Relaxed structures: amorphous SiO2/HfO2 with an oxide layer of 50% Nd and 50% Sm

Each slab has the added oxide between SiO2 below and HfO2 above. Learned potentials melted, quenched and relaxed it. DFT then relaxed only its middle, for up to 12 steps.

A slab (Hf24Nd4O108Si24Sm4), relaxed in r2SCAN:
164
Lattice="10.5 0 0 0 10.5 0 0 0 30" pbc="T T F"
O 2.996 5.014 5.466
O 5.246 6.572 5.807
O 5.366 3.873 5.867
Si 4.455 5.193 6.169
O 0.257 4.085 6.43
O 7.318 8.254 6.401
Si 1.819 4.564 6.533
O 7.016 1.911 6.606
O 10.146 8.079 6.755
Si 5.887 7.631 6.891
O 3.101 0.407 6.987
Si 5.922 2.995 7.127
O 2.465 3.141 7.055
O 4.772 8.794 7.144
O 1.563 6.036 7.197
Si 8.675 8.676 7.239
O 8.685 10.321 7.288
Si 8.118 1.306 7.64
Si 0.922 7.451 7.636
O 2.119 8.527 7.573
Si 3.167 1.871 7.735
Si 3.418 9.474 7.72
O 9.255 2.443 7.751
O 4.248 5.209 7.827
O 4.739 2.2 7.883
Si 10.026 3.853 7.884
O 6.521 4.073 8.218
O 9.201 5.213 8.284
O 6.17 6.789 8.265
Si 5.619 5.339 8.737
O 8.483 7.932 8.665
O 0.644 3.569 9.038
O 7.323 1.287 9.054
O 0.328 7.123 9.129
O 2.486 1.594 9.19
Si 9.276 6.598 9.183
O 3.622 9.763 9.323
Si 2.662 0.278 10.155
O 5.501 5.387 10.331
O 9.036 10.32 10.29
O 1.24 10.001 10.423
Si 7.663 0.737 10.532
Si 0.838 3.202 10.566
O 8.969 6.278 10.753
Si 10.407 0.168 11.044
O 0.22 1.763 10.991
O 6.442 10.301 11.074
O 2.313 3.38 11.191
O 10.324 4.142 11.404
O 5.946 7.787 11.412
O 3.161 0.877 11.574
O 7.975 1.868 11.586
Si 5.595 6.228 11.735
Si 9.967 5.671 11.925
O 0.767 6.542 12.17
Si 6.285 9.155 12.186
Si 2.928 2.329 12.305
O 4.222 6.006 12.548
O 10.13 10.376 12.626
O 6.71 5.686 12.765
O 7.746 9.048 12.997
Nd 9.245 2.719 13.143
O 4.155 2.905 13.076
O 9.295 5.219 13.336
O 1.625 2.191 13.372
O 5.176 9.372 13.35
Nd 2.339 6.127 13.687
Si 9.061 9.766 13.702
O 7.3 2.82 14.227
Sm 5.471 4.326 14.184
Sm 7.947 6.788 14.418
O 9.706 8.538 14.496
O 8.724 0.52 14.685
Si 1.623 2.688 14.929
Si 5.247 9.197 14.997
O 1.98 4.233 15.087
O 5.944 7.797 15.38
O 0.117 2.416 15.484
O 3.686 9.544 15.513
O 4.136 5.595 15.602
O 6.117 10.398 15.587
O 2.693 1.669 15.732
Hf 6.92 1.653 15.723
O 1.757 7.099 15.742
O 7.213 5.114 15.772
O 5.228 2.733 15.896
O 1.129 10.065 16.102
O 9.436 6.54 16.157
Si 2.662 0.032 16.274
Hf 0.096 8.063 16.356
Hf 9.888 0.73 16.679
Sm 9.257 4.452 16.903
Hf 2.707 5.743 16.944
O 8.384 2.03 17.012
O 9.175 9.425 17.159
Hf 4.089 2.328 17.381
Nd 5.937 6.092 17.381
O 1.004 4.725 17.724
O 3.094 0.458 17.788
O 3.925 4.269 17.905
O 5.643 1.43 18.128
O 3.764 7.025 18.075
O 0.358 7.707 18.366
O 0.146 1.059 18.46
O 8.091 5.936 18.681
O 6.246 8.009 18.744
O 9.403 3.75 19.025
Sm 8.492 8.221 19.122
O 6.098 4.395 19.229
O 2.508 3.01 19.594
O 7.784 10.342 19.598
Hf 0.849 4.244 19.665
Hf 4.538 7.983 19.734
O 2.642 8.89 19.858
Hf 6.147 0.989 19.963
Hf 9.287 1.112 19.987
Hf 4.145 4.351 19.999
O 2.305 5.755 19.969
Nd 2.063 0.684 20.058
Hf 7.878 4.46 20.072
Hf 1.254 7.499 20.069
O 7.674 2.363 20.304
O 10.427 9.747 20.525
O 5.101 9.825 20.54
O 4.91 2.532 20.615
O 10.306 6.021 20.566
O 4.93 6.194 20.606
O 0.192 2.456 20.683
O 3.654 0.875 22.194
O 8.905 0.876 22.183
O 3.656 4.354 22.192
O 8.906 4.353 22.184
O 3.668 7.864 22.189
O 8.919 7.864 22.179
O 0.935 0.866 22.39
O 6.183 0.866 22.389
O 0.936 4.359 22.39
O 6.184 4.359 22.388
O 0.946 7.862 22.38
O 6.194 7.863 22.377
Hf 5.067 2.613 22.68
Hf 10.319 2.612 22.673
Hf 5.08 6.112 22.671
Hf 10.332 6.11 22.666
Hf 5.079 9.613 22.673
Hf 10.332 9.613 22.665
Hf 2.409 0.864 23.78
Hf 7.662 0.865 23.772
Hf 2.411 4.359 23.779
Hf 7.662 4.359 23.772
Hf 2.417 7.861 23.773
Hf 7.669 7.862 23.765
O 3.713 6.111 24.143
O 8.964 6.111 24.135
O 3.713 9.615 24.145
O 8.964 9.616 24.134
O 1.262 2.612 24.203
O 3.705 2.615 24.161
O 6.514 2.614 24.201
O 8.956 2.614 24.152
O 1.272 6.115 24.197
O 6.524 6.117 24.193
O 1.271 9.609 24.196
O 6.525 9.61 24.195

A slab (Hf24Nd4O108Si24Sm4), relaxed in r2SCAN:
164
Lattice="10.5 0 0 0 10.5 0 0 0 30" pbc="T T F"
O 10.183 8.895 5.487
O 0.717 1.18 5.71
O 10.373 3.712 5.835
O 9.416 6.224 5.758
O 7.665 4.291 6.107
O 4.187 0.811 6.204
O 5.076 3.48 6.25
Si 0.645 10.102 6.182
Si 9.2 7.764 6.253
O 7.568 8.087 6.306
O 2.205 9.547 6.337
O 2.51 2.918 6.386
Si 9.216 4.729 6.411
Si 0.905 2.618 6.512
O 4.89 8.663 6.66
Si 3.995 2.358 6.778
O 5.842 6.102 6.817
Si 6.223 4.49 6.855
Si 3.746 9.859 6.878
Si 6.169 7.696 7.115
O 10.27 10.38 7.515
O 9.73 7.758 7.787
O 9.373 4.705 8.041
O 0.59 2.769 8.132
O 4.166 2.169 8.399
O 6.368 3.982 8.383
Si 9.988 9.17 8.529
O 3.679 10.112 8.498
O 6.127 0.39 8.68
O 6.428 7.874 8.739
Si 10.389 3.931 9.054
O 0.977 9.071 9.149
Si 4.596 0.791 9.161
O 8.571 9.499 9.206
Si 7.39 0.105 9.648
Si 7.401 3.312 9.688
O 7.711 1.672 9.917
O 1.129 4.545 9.863
O 9.013 3.667 10.021
O 3.099 6.24 10.376
Si 6.614 8.06 10.375
O 4.359 0.93 10.721
Si 1.404 8.883 10.695
O 3.038 8.861 10.715
O 6.719 9.651 10.79
O 6.338 3.713 10.87
Si 2.324 4.926 10.904
O 3.551 3.791 11.054
O 5.296 7.47 11.089
O 7.847 7.352 11.216
Si 3.687 7.484 11.246
O 0.916 10.297 11.38
O 0.838 7.668 11.529
Si 5.026 3.839 11.8
Si 4.066 1.109 12.263
O 1.676 5.056 12.365
O 2.452 1.445 12.597
O 5.004 2.385 12.721
O 3.378 7.363 12.816
Si 8.369 7.491 12.764
Si 1.302 0.239 12.857
O 5.025 4.891 12.972
O 9.324 8.825 13.004
O 9.356 6.212 13.204
O 4.439 10.355 13.177
O 7.927 0.624 13.303
O 7.973 3.822 13.292
O 10.493 0.669 13.695
Sm 1.228 7.024 13.653
O 2.034 9.56 13.747
O 7.235 7.54 13.907
Si 9.12 10.205 13.888
Nd 2.299 3.61 14.004
Hf 7.074 2.18 14.09
Si 8.995 4.79 14.068
Nd 5.04 6.786 14.242
O 10.463 4.157 14.453
Si 3.461 10.078 14.488
O 2.799 5.664 14.901
O 3.057 0.95 15.207
O 4.142 8.912 15.33
O 8.229 5.322 15.417
O 8.903 9.796 15.412
O 5.913 1.372 15.467
O 8.274 2.471 15.66
O 0.331 7.648 15.99
Nd 8.439 7.477 16.231
O 2.196 3.422 16.308
Sm 10.43 2.877 16.523
O 4.954 3.935 16.468
O 4.788 6.664 16.545
Hf 3.364 5.132 16.784
Sm 4.161 1.844 16.944
O 6.738 8.788 16.887
Nd 7.531 0.5 16.969
Sm 7.131 4.195 17.178
Hf 4.843 8.572 17.311
Hf 1.095 8.1 17.743
O 2.76 9.345 17.723
O 9.666 1.263 17.814
O 9.45 4.277 17.866
O 2.403 6.599 17.878
O 5.295 0.131 18.13
O 7.142 6.233 18.104
O 6.798 2.311 18.362
O 3.153 4.402 18.8
O 10.222 9.378 18.781
O 2.743 1.414 18.872
O 10.234 6.752 18.889
O 4.726 7.804 19.223
Hf 2.936 9.984 19.645
Hf 10.048 1.032 19.698
Hf 10.006 4.783 19.652
O 0.446 2.89 19.799
Hf 3.051 6.403 19.848
Hf 6.094 1.28 19.906
Hf 6.52 6.738 19.881
O 1.882 8.151 19.93
Hf 2.811 2.96 20.103
O 7.944 8.127 20.213
O 8.167 0.572 20.328
O 4.733 2.655 20.257
Hf 9.844 8.118 20.277
O 1.195 0.134 20.525
O 1.361 5.312 20.501
O 8.23 5.28 20.459
O 4.821 5.611 20.502
O 4.668 10.42 20.552
O 2.962 1.485 22.093
O 6.461 1.483 22.094
O 9.967 1.488 22.095
O 2.96 6.735 22.092
O 6.465 6.732 22.09
O 9.972 6.737 22.093
O 2.958 4.207 22.29
O 6.461 4.205 22.287
O 9.962 4.208 22.287
O 2.963 9.458 22.293
O 6.462 9.455 22.287
O 9.964 9.458 22.292
Hf 1.213 0.073 22.58
Hf 4.711 0.071 22.578
Hf 8.211 0.07 22.579
Hf 1.211 5.325 22.576
Hf 4.709 5.32 22.572
Hf 8.21 5.32 22.574
Hf 2.958 2.735 23.679
Hf 6.458 2.734 23.678
Hf 9.961 2.737 23.679
Hf 2.962 7.984 23.679
Hf 6.462 7.981 23.677
Hf 9.965 7.986 23.681
O 8.207 1.438 24.05
O 4.713 6.686 24.045
O 8.212 6.688 24.046
O 1.212 1.443 24.052
O 4.71 1.438 24.052
O 1.208 3.885 24.105
O 4.71 3.879 24.1
O 8.21 3.881 24.101
O 1.212 6.691 24.052
O 1.214 9.133 24.109
O 4.714 9.128 24.104
O 8.21 9.13 24.104

A slab (Hf24Nd4O108Si24Sm4), relaxed in r2SCAN:
164
Lattice="10.5 0 0 0 10.5 0 0 0 29" pbc="T T F"
O 1.71 0.561 5.03
O 2.025 3.406 5.157
O 2.77 6.049 5.42
O 9.518 6.581 5.409
O 8.828 3.955 5.468
O 4.935 7.755 5.533
O 2.35 8.626 5.537
O 10.242 9.147 5.503
Si 1.447 2 5.75
O 10.325 1.927 5.873
Si 1.227 9.735 5.873
O 7.623 1.511 5.978
Si 3.375 7.465 5.988
Si 2.111 4.739 6.133
O 7.717 8.217 6.084
Si 8.882 2.516 6.245
Si 9.323 7.994 6.192
Si 9.522 5.212 6.252
Si 6.15 8.318 6.504
O 0.576 4.932 6.632
O 5.924 9.937 6.596
Si 6.875 0.625 7.144
O 2.175 1.933 7.208
O 3.033 4.495 7.429
O 1.116 10.161 7.463
O 8.635 5.38 7.62
O 3.365 7.484 7.613
O 9.944 7.774 7.698
O 8.842 2.826 7.843
O 5.944 7.46 7.884
O 8.086 10.448 7.989
O 5.98 1.523 8.136
Si 1.67 0.915 8.36
Si 8.258 4.146 8.595
Si 4.543 7.228 8.703
O 6.67 3.954 8.818
Si 3.438 4.475 8.964
O 4.163 3.052 9.065
Si 5.717 2.682 9.226
O 2.927 0.271 9.258
O 4.468 5.699 9.253
Si 10.29 8.029 9.277
Si 8.036 10.132 9.617
O 0.672 0.841 9.658
O 1.179 8.71 9.789
O 8.906 4.367 10.037
O 10.365 6.573 10.001
O 4.391 8.233 9.952
O 9.128 8.956 9.952
O 6.609 9.507 10.033
O 2.268 4.52 10.051
Si 1.753 10.154 10.284
O 8.206 0.982 10.482
O 5.826 2.522 10.818
Si 9.827 5.375 10.936
Si 5.713 8.452 10.911
O 6.395 7.067 11.213
O 2.1 2.366 11.636
Si 1.986 3.967 11.581
Nd 6.675 4.848 11.691
O 0.431 4.521 11.761
O 2.238 10.234 11.786
Nd 4.222 1.203 11.945
O 8.819 5.916 12.05
Si 8.171 1.367 12.104
O 5.232 9.32 12.232
O 8.195 2.956 12.392
O 9.43 0.578 12.736
O 2.944 4.591 12.714
O 6.77 0.744 12.763
Sm 9.271 8.014 13.153
Sm 0.999 0.952 13.339
Si 6.228 9.854 13.503
O 6.598 5.072 13.835
O 7.365 8.808 13.821
O 3.677 2.036 13.94
O 0.572 9.117 13.974
Nd 9.339 4.146 14.096
O 1.01 3.033 14.378
O 9.828 6.455 14.498
O 5.191 10.337 14.628
Hf 2.882 3.893 14.676
O 2.001 0.063 15.419
O 4.127 5.465 15.412
Si 1.317 9.009 15.408
O 2.535 7.956 15.62
Hf 6.21 5.457 15.695
Hf 3.837 0.832 15.797
O 9.241 2.434 15.868
O 8.181 4.89 15.987
O 1.67 4.974 16.065
O 3.093 2.617 16.323
O 5.983 3.665 16.605
O 6.625 7.311 16.608
O 0.268 8.676 16.609
Sm 9.751 6.424 16.682
Sm 0.835 2.559 16.844
Hf 2.849 6.375 16.804
Hf 8.222 3.235 17.363
O 4.145 0.273 17.652
O 10.01 4.327 17.761
Si 7.03 8.104 17.971
O 7.316 9.688 18.045
O 0.912 0.543 18.063
O 4.244 5.427 18.085
O 1.032 6.446 18.155
O 6.719 2.124 18.537
O 7.327 4.74 18.489
O 8.481 7.395 18.485
Hf 5.423 3.768 18.57
O 3.126 7.791 18.569
Nd 1.022 8.82 18.815
O 9.166 1.991 18.87
O 1.229 3.039 19.237
O 6.078 7.527 19.224
Hf 7.639 0.58 19.449
O 4.092 2.61 19.397
Hf 0.649 4.919 19.432
Hf 4.073 0.715 19.575
Hf 0.39 1.329 19.764
Hf 7.581 6.097 19.83
Hf 4.114 6.556 19.768
O 9.448 10.303 20.227
O 2.254 10.471 20.223
O 5.84 0.015 20.266
O 5.723 5.133 20.291
O 9.369 5.24 20.3
O 2.474 5.397 20.264
O 0.595 1.197 21.905
O 4.101 1.193 21.911
O 7.602 1.2 21.916
O 0.601 6.443 21.901
O 4.11 6.441 21.907
O 7.617 6.448 21.91
O 0.605 3.914 22.103
O 4.107 3.914 22.107
O 7.606 3.92 22.113
O 0.603 9.169 22.095
O 4.109 9.166 22.099
O 7.607 9.17 22.106
Hf 2.356 5.027 22.388
Hf 5.857 5.032 22.396
Hf 9.359 5.036 22.392
Hf 2.354 10.281 22.384
Hf 5.857 10.284 22.397
Hf 9.354 10.288 22.39
Hf 0.602 2.444 23.495
Hf 4.102 2.443 23.499
Hf 7.604 2.45 23.503
Hf 0.607 7.696 23.485
Hf 4.108 7.695 23.489
Hf 7.612 7.698 23.495
O 2.347 1.147 23.86
O 5.849 1.15 23.873
O 9.355 1.155 23.869
O 2.354 3.591 23.922
O 5.851 3.593 23.927
O 9.356 3.598 23.924
O 2.356 6.4 23.855
O 5.862 6.401 23.865
O 9.366 6.404 23.867
O 2.357 8.841 23.91
O 5.857 8.841 23.919
O 9.36 8.848 23.917

A slab (Hf24Nd4O108Si24Sm4), relaxed in r2SCAN:
164
Lattice="10.5 0 0 0 10.5 0 0 0 29" pbc="T T F"
O 8.546 9.016 5.062
O 9.991 1.163 5.259
O 8.214 6.169 5.292
O 1.482 3.083 5.687
O 9.409 3.753 5.704
Si 7.879 7.685 5.825
Si 9.007 10.452 5.813
O 6.736 4.058 5.888
O 7.59 0.715 6.03
Si 10.462 2.546 6.048
O 2.165 5.665 5.971
O 6.249 7.796 5.981
Si 8.198 4.75 6.134
O 4.088 3.887 6.308
O 3.49 7.952 6.274
Si 2.477 4.132 6.455
O 5.176 10.099 6.497
Si 4.969 8.501 6.718
Si 5.566 3.624 6.936
Si 2.273 7.023 6.869
O 0.841 7.789 6.918
Si 6.334 0.602 7.048
O 9.816 9.944 7.138
O 5.664 2.043 7.249
O 8.616 7.689 7.263
O 10.492 2.224 7.63
Si 10.016 8.405 7.639
O 8.33 4.993 7.751
O 2.137 4.033 8.04
O 5.89 4.426 8.335
O 4.992 8.235 8.307
O 6.987 0.029 8.414
O 2.608 6.528 8.394
Si 7.31 4.896 9.015
Si 10.316 1.641 9.153
Si 2.357 5.146 9.184
O 10.225 8.306 9.241
O 9.364 0.296 9.388
O 7.544 3.305 9.438
O 1.321 1.338 9.637
Si 5.603 8.39 9.836
Si 7.815 10.39 9.778
O 0.907 5.081 9.896
O 7.173 8.909 10.151
O 3.528 5.019 10.293
O 9.72 2.583 10.366
O 7.545 5.718 10.362
O 5.368 6.94 10.491
O 4.708 9.505 10.598
Si 8.123 2.588 10.717
Si 0.209 8.614 10.766
O 1.53 9.563 10.803
O 7.546 1.066 10.898
Si 1.691 0.665 11.065
O 3.257 1.025 11.373
Si 0.607 5.535 11.398
Si 4.364 5.966 11.35
O 0.641 7.169 11.4
Si 7.96 5.16 11.866
O 9.562 5.337 11.872
O 9.641 9.169 11.857
Si 4.282 10.376 11.865
O 7.73 3.538 11.987
O 3.333 7.056 11.969
O 0.911 1.211 12.357
O 1.474 4.854 12.52
O 5.068 5.092 12.485
O 5.49 0.622 12.594
O 3.509 9.489 13.014
O 7.488 5.967 13.164
Si 3.046 7.918 13.276
Sm 9.759 7.308 13.507
Sm 9.616 0.359 13.624
Sm 1.95 3.06 13.652
O 1.522 7.87 13.804
Si 5.968 1.203 14.026
O 7.587 1.234 14.145
O 5.449 2.778 14.287
Hf 6.07 4.709 14.336
O 3.807 7.492 14.642
O 0.061 2.669 14.738
O 9.081 8.943 14.675
O 7.742 4.099 15.125
O 2.728 4.664 15.052
O 5.407 0.354 15.293
O 0.595 0.087 15.396
O 0.101 6.466 15.574
Nd 3.168 10.062 15.613
Hf 2.195 6.608 15.651
O 2.637 2.012 15.842
O 5.332 5.162 16.192
Hf 0.603 1.818 16.447
Nd 7.17 2.119 16.433
Sm 9.441 4.716 16.534
O 1.923 8.317 16.617
Nd 10.212 8.774 16.68
Hf 3.492 3.811 16.764
O 9.3 2.463 17.236
O 1.107 3.678 17.275
O 2.899 5.845 17.428
O 5.178 2.752 17.488
O 8.082 6.716 17.608
O 7.471 4.065 17.74
O 3.83 10.001 17.703
Hf 6.239 5.712 18.032
O 8.215 10.461 17.966
O 0.768 0.196 18.131
O 5.148 7.469 18.498
O 3.084 3.188 18.638
Nd 6.016 9.742 18.691
O 9.898 4.91 19.055
O 10.021 8.508 19.127
Hf 8.477 3.405 19.347
Hf 1.195 3.492 19.299
O 4.814 5.005 19.278
Hf 3.417 6.649 19.259
Hf 2.73 10.433 19.263
Hf 9.565 0.054 19.373
Hf 4.898 2.837 19.493
Hf 8.838 6.939 19.462
O 4.559 0.906 19.611
O 9.95 2.05 19.68
O 7.002 2.011 19.768
O 2.472 8.502 19.807
O 2.008 5.219 19.942
O 7.379 5.298 19.879
O 7.437 8.438 19.923
O 1.896 1.627 19.992
O 3.379 3.366 21.51
O 8.629 3.367 21.517
O 3.381 6.865 21.508
O 8.632 6.863 21.515
O 3.38 10.362 21.508
O 8.633 10.364 21.517
O 0.851 3.369 21.705
O 6.104 3.37 21.708
O 0.854 6.868 21.707
O 6.105 6.87 21.71
O 0.853 10.369 21.708
O 6.105 10.371 21.707
Hf 1.967 1.62 21.992
Hf 7.219 1.62 22
Hf 1.968 5.119 21.993
Hf 7.219 5.12 22.002
Hf 1.969 8.619 21.993
Hf 7.22 8.62 22.001
Hf 4.632 3.369 23.094
Hf 9.884 3.368 23.099
Hf 4.632 6.869 23.095
Hf 9.884 6.868 23.099
Hf 4.632 10.368 23.093
Hf 9.884 10.369 23.1
O 0.53 1.62 23.521
O 3.337 1.617 23.463
O 5.778 1.619 23.521
O 8.589 1.62 23.473
O 0.532 5.118 23.519
O 3.339 5.12 23.465
O 5.779 5.119 23.522
O 8.59 5.12 23.475
O 0.531 8.62 23.52
O 3.339 8.617 23.466
O 5.779 8.621 23.521
O 8.591 8.616 23.474

A slab (Hf24Nd4O108Si24Sm4), relaxed in r2SCAN:
164
Lattice="10.5 0 0 0 10.5 0 0 0 29" pbc="T T F"
O 1.194 2.421 5.093
O 9.444 0.815 5.452
O 3.773 2.955 5.518
O 1.853 4.984 5.475
O 1.628 7.661 5.57
O 5.391 8.342 5.727
Si 2.246 3.444 5.81
O 3.962 6.274 5.797
O 7.312 9.922 5.751
O 5.031 0.62 5.867
Si 0.433 1.247 5.914
O 1.341 10.381 5.871
O 9.752 8.802 6.041
Si 2.404 6.354 6.165
O 6.418 5.698 6.298
Si 0.856 8.887 6.309
Si 5.823 9.786 6.34
Si 8.786 10.09 6.304
Si 4.861 2.137 6.425
O 6.269 3.005 6.437
Si 5.295 6.881 6.44
Si 6.443 4.4 7.29
O 0.125 1.775 7.418
O 2.088 3.343 7.409
O 2.34 6.485 7.795
O 1.108 8.76 7.906
O 8.699 10.322 7.919
O 4.353 1.982 7.976
O 5.27 7.155 8.042
O 5.719 9.681 7.969
O 5.158 4.375 8.285
O 7.704 4.504 8.321
Si 0.986 2.712 8.398
Si 1.553 7.498 8.808
Si 5.941 8.342 8.898
O 0.121 3.906 9.045
Si 4.764 2.976 9.188
O 0.236 6.695 9.209
O 7.521 8.271 9.178
Si 8.404 9.643 9.374
O 1.437 1.714 9.566
Si 7.91 4.466 9.906
Si 0.153 5.275 9.925
O 6.036 2.383 10.043
O 2.432 8.024 10.038
O 7.544 0.301 10.103
O 5.023 8.607 10.213
O 3.576 2.853 10.28
O 8.448 2.951 10.294
O 9.137 5.313 10.523
O 9.526 9.189 10.465
O 3.28 0.115 10.636
Si 2.565 1.603 10.739
Si 7.383 1.768 10.685
O 6.638 5.024 10.697
Si 3.555 8.996 10.842
O 1.104 5.084 11.183
Si 9.307 8.864 12.072
O 1.836 1.863 12.152
O 7.786 1.676 12.259
Sm 10.106 3.555 12.272
Si 6.446 5.076 12.331
O 3.335 8.495 12.334
O 7.735 8.546 12.389
O 5.108 4.166 12.492
Sm 1.908 6.781 12.695
O 10.38 7.849 12.694
O 6.078 6.576 12.814
O 9.544 10.249 12.908
O 7.792 4.514 13.044
Si 8.711 1.024 13.463
O 2.553 4.441 13.545
Si 6.87 7.796 13.585
Si 4.094 3.971 13.745
O 9.94 1.997 13.93
O 10.305 4.926 13.869
O 4.209 2.42 14.286
O 5.809 8.669 14.443
Nd 1.989 1.355 14.474
O 7.979 7.117 14.577
O 7.717 0.782 14.668
O 4.67 5.002 14.911
O 1.922 7.127 14.897
Hf 8.618 5.149 14.951
Nd 5.522 0.619 15.38
Nd 10.148 8.227 15.366
Sm 1.3 5.025 15.605
O 0.797 10.29 15.721
O 3.39 10.359 15.825
O 8.426 3.505 15.916
Sm 4.378 7.36 15.965
O 9.903 6.075 16.166
O 2.376 3.004 16.314
O 8.565 9.425 16.486
Nd 8.934 1.437 16.636
Hf 4.385 4.016 16.712
O 5.219 2.267 16.985
O 3.069 5.73 16.971
Hf 2.068 10.043 17.335
O 5.742 5.276 17.392
O 6.729 0.57 17.556
O 5.724 8.123 17.618
O 0.725 8.285 17.806
O 0.757 1.174 17.872
O 3.229 8.358 17.856
Hf 7.424 9.155 18.019
O 0.978 4.623 18.071
Hf 2.128 2.749 18.353
Hf 1.983 6.637 18.421
O 3.281 0.915 18.505
O 3.845 3.631 18.701
O 9.187 2.637 18.756
Hf 5.296 1.342 18.88
O 8.4 7.66 18.861
O 8.142 5.012 19.07
Hf 6.247 4.802 19.233
O 8.856 10.185 19.201
Hf 9.944 4.471 19.436
Hf 4.715 8.062 19.465
Hf 10.04 8.356 19.516
Hf 10.15 1.111 19.619
O 3.259 6.719 19.817
O 5.751 9.914 19.75
O 6.193 2.843 19.89
O 0.453 6.472 19.876
O 0.895 2.891 20.027
O 5.993 6.614 20.005
O 0.87 9.961 20.003
O 4.805 1.221 21.633
O 10.055 1.222 21.631
O 4.804 4.724 21.631
O 10.054 4.724 21.63
O 4.804 8.222 21.63
O 10.054 8.224 21.63
O 2.083 1.215 21.827
O 7.332 1.216 21.828
O 2.082 4.714 21.827
O 7.333 4.714 21.829
O 2.082 8.215 21.827
O 7.332 8.215 21.826
Hf 0.97 2.965 22.115
Hf 6.22 2.967 22.116
Hf 0.97 6.465 22.113
Hf 6.22 6.465 22.115
Hf 0.969 9.965 22.116
Hf 6.219 9.965 22.115
Hf 3.555 1.214 23.217
Hf 8.806 1.216 23.217
Hf 3.555 4.715 23.216
Hf 8.806 4.715 23.215
Hf 3.556 8.214 23.215
Hf 8.806 8.215 23.216
O 2.409 2.964 23.642
O 4.85 2.969 23.588
O 7.66 2.965 23.644
O 10.101 2.97 23.585
O 2.41 6.464 23.639
O 4.851 6.47 23.588
O 7.661 6.465 23.641
O 10.101 6.47 23.586
O 2.41 9.964 23.641
O 4.851 9.967 23.587
O 7.66 9.965 23.64
O 10.101 9.97 23.589

A slab (Hf24Nd4O108Si24Sm4), relaxed in r2SCAN:
164
Lattice="10.5 0 0 0 10.5 0 0 0 30" pbc="T T F"
O 4.05 3.231 5.465
O 6.595 4.036 5.537
O 1.349 4.02 5.717
O 7.47 6.649 5.728
O 6.12 1.372 5.874
O 3.249 5.728 5.947
O 5.039 7.69 5.883
Si 5.555 2.891 6.049
O 9.084 4.483 6.136
O 6.96 9.418 6.084
Si 2.902 4.169 6.197
Si 7.578 5.099 6.302
Si 6.583 7.89 6.364
O 8.576 0.774 6.556
Si 0.034 3.964 6.702
Si 3.808 7.034 6.712
Si 7.029 0.372 6.81
O 2.605 8.134 6.821
O 0.008 2.388 7.089
O 0.534 10.145 7.053
Si 9.966 0.881 7.366
O 5.448 2.96 7.656
Si 1.488 8.949 7.707
O 2.979 3.756 7.788
O 6.995 5.216 7.837
O 0.316 5.029 7.893
O 6.71 7.757 7.988
O 4.504 6.445 8.085
O 0.514 7.755 8.263
O 6.599 0.377 8.435
Si 4.164 3.02 8.613
Si 6.077 6.374 8.555
O 2.411 9.719 8.793
O 9.461 0.794 8.896
Si 0.559 6.25 8.904
O 3.743 1.508 9.021
Si 2.625 0.547 9.704
O 2.015 6.285 9.687
O 1.29 1.452 9.783
Si 6.787 0.508 10.023
O 4.552 3.826 9.961
Si 10.225 1.592 10.104
O 10.028 5.862 10.143
O 6.02 6.089 10.137
O 9.926 3.194 10.201
O 7.209 1.999 10.388
O 5.39 0.131 10.714
O 7.842 9.927 10.687
Si 5.138 4.955 10.929
Si 10.27 4.525 11.079
O 2.932 0.052 11.204
Si 2.238 5.929 11.252
O 9.815 0.957 11.532
O 1.359 4.573 11.513
O 3.827 5.72 11.584
Si 4.383 10.387 11.934
Si 8.685 10.351 12.001
O 5.993 4.575 12.217
Sm 7.579 2.937 12.282
O 9.354 4.425 12.405
O 1.847 7.046 12.351
O 4.642 8.965 12.594
O 9.427 9.019 12.557
O 4.473 1.128 13.013
O 7.797 0.658 13.095
Nd 5.19 7.041 13.444
Si 1.796 7.041 14.001
Si 9.7 8.408 14.031
O 9.04 6.941 14.323
O 1.228 5.571 14.449
O 0.79 8.26 14.38
O 7.735 3.24 14.549
Si 4.325 1.237 14.639
Sm 9.616 4.622 14.74
O 3.247 7.229 14.687
O 2.708 1.38 14.973
O 4.88 2.718 15.09
O 4.941 5.256 15.13
O 8.969 9.372 15.11
O 5.211 0.131 15.345
Nd 2.861 4.089 15.296
Sm 7.37 0.6 15.414
O 0.503 2.715 15.363
O 5.96 7.612 15.54
Hf 6.421 3.978 15.882
Si 1.471 1.604 16.075
Sm 8.006 7.7 16.319
O 8.052 5.279 16.381
Hf 4.714 6.627 16.757
O 1.085 0.26 16.855
O 7.02 2.364 17.018
O 2.848 5.611 16.983
O 2.247 2.608 17.172
O 7.302 9.69 17.179
O 5.685 5.111 17.544
Nd 2.009 9.229 18.302
O 3.658 7.462 18.548
O 6.175 7.604 18.525
O 8.783 7.703 18.743
O 9.031 3.646 18.765
O 8.863 0.427 18.891
Hf 7.639 2.084 18.851
Nd 7.547 5.537 18.861
Hf 2.461 5.712 18.928
O 3.274 0.537 18.962
O 3.736 3.969 18.973
Hf 2.471 2.418 19.143
O 0.963 7.014 19.082
Hf 7.345 9.318 19.087
O 6.242 0.701 19.383
O 1.252 4.23 19.521
O 6.544 3.448 19.797
O 0.662 9.357 20.099
O 0.799 1.9 20.203
Hf 4.869 7.51 20.301
Hf 10.009 7.599 20.316
Hf 10.061 3.741 20.413
Hf 4.619 0.269 20.469
Hf 9.994 0.409 20.497
Hf 4.92 4.16 20.54
O 6.009 5.868 20.608
O 5.969 9.13 20.635
O 9.204 5.665 20.767
O 3.438 5.824 20.825
O 3.771 2.221 20.909
O 8.767 2.151 20.948
O 3.475 9.113 20.889
O 8.712 9.195 20.92
O 4.709 0.446 22.573
O 9.957 0.446 22.566
O 4.706 3.942 22.574
O 9.956 3.943 22.568
O 4.704 7.44 22.567
O 9.953 7.442 22.562
O 2.179 0.445 22.767
O 7.426 0.441 22.764
O 2.176 3.943 22.767
O 7.425 3.94 22.766
O 2.172 7.443 22.756
O 7.424 7.442 22.756
Hf 8.54 5.692 23.045
Hf 3.29 9.192 23.049
Hf 8.54 9.191 23.043
Hf 3.293 2.195 23.058
Hf 8.541 2.192 23.051
Hf 3.29 5.694 23.051
Hf 0.701 7.442 24.148
Hf 0.703 0.442 24.154
Hf 5.954 0.439 24.158
Hf 0.701 3.943 24.156
Hf 5.953 3.941 24.159
Hf 5.953 7.44 24.151
O 4.655 2.195 24.537
O 9.904 2.195 24.528
O 4.654 5.695 24.529
O 9.902 5.698 24.524
O 4.656 9.191 24.523
O 9.905 9.193 24.519
O 1.847 2.193 24.581
O 7.098 2.189 24.577
O 1.845 5.695 24.575
O 7.098 5.693 24.573
O 1.847 9.19 24.573
O 7.099 9.188 24.573
